Relaxed point defects in NbN (P63/mmc)

Each is one defect in a periodic cell, named by the atoms that it adds and removes. Nearby atoms may have rearranged, and its site needn't be the most stable one. Unless it was free, the lattice is the bulk crystal's, which may come from another functional.

Ag in place of one Nb atom (AgN32Nb31), relaxed in r2SCAN:
64
Lattice="7.4244 2.5719 -5.5804 -1.4849 7.7156 -5.5804 -1.4849 7.7156 5.5804" pbc="T T T"
N 5.942 10.159 -8.314
Nb 2.964 8.577 -6.977
Nb 5.94 8.551 -6.956
Nb 4.459 11.143 -7.007
N 2.955 5.152 -5.573
N 5.834 5.205 -5.637
N 1.481 7.718 -5.572
N 4.44 7.724 -5.573
N 2.989 10.295 -5.585
N 0.113 10.35 -5.637
N 4.464 12.854 -5.587
N 4.457 17.874 -5.637
Nb 4.447 4.306 -4.185
Nb -0.012 6.84 -4.185
Nb 2.964 6.861 -4.185
Nb 5.919 6.855 -4.185
Ag -1.482 9.429 -4.185
Nb 1.495 9.45 -4.185
Nb 4.456 9.433 -4.185
Nb 0.019 11.998 -4.185
Nb 2.98 12.008 -4.185
Nb 1.482 14.576 -4.185
Nb 4.454 14.562 -4.185
Nb 2.983 17.131 -4.185
N 1.482 2.565 -2.784
N 4.465 2.572 -2.802
N 0.003 5.124 -2.785
N 2.955 5.152 -2.797
N 1.481 7.718 -2.798
N 4.44 7.724 -2.797
N 2.989 10.295 -2.785
N 1.48 12.869 -2.799
N 4.464 12.854 -2.784
N 2.959 15.431 -2.799
N 5.834 5.205 -2.733
N 0.113 10.35 -2.734
Nb 1.488 0.855 -1.366
Nb 0.004 3.426 -1.364
Nb 2.989 3.44 -1.415
Nb 1.478 6.003 -1.393
Nb 4.437 6.011 -1.38
Nb 0.004 8.571 -1.424
Nb 2.964 8.577 -1.393
Nb 5.94 8.551 -1.415
Nb -1.481 11.142 -1.426
Nb 4.459 11.143 -1.364
Nb 1.504 11.156 -1.375
Nb -0.007 13.719 -1.397
Nb 2.952 13.727 -1.41
N 0.005 5.135 0.012
N 2.965 5.153 0.009
N -1.48 7.721 -0.006
N 1.474 7.722 -0.006
N 4.444 7.715 0.009
N -0.003 10.281 -0.006
N 2.98 10.288 0.012
N -1.482 12.839 -0.005
Nb -0.003 6.862 1.395
Nb -1.484 9.43 1.395
Nb 1.48 9.431 1.395
Nb -0.002 11.999 1.395
N 0.005 5.135 2.778
N -1.48 7.721 2.797
N 1.474 7.722 2.796
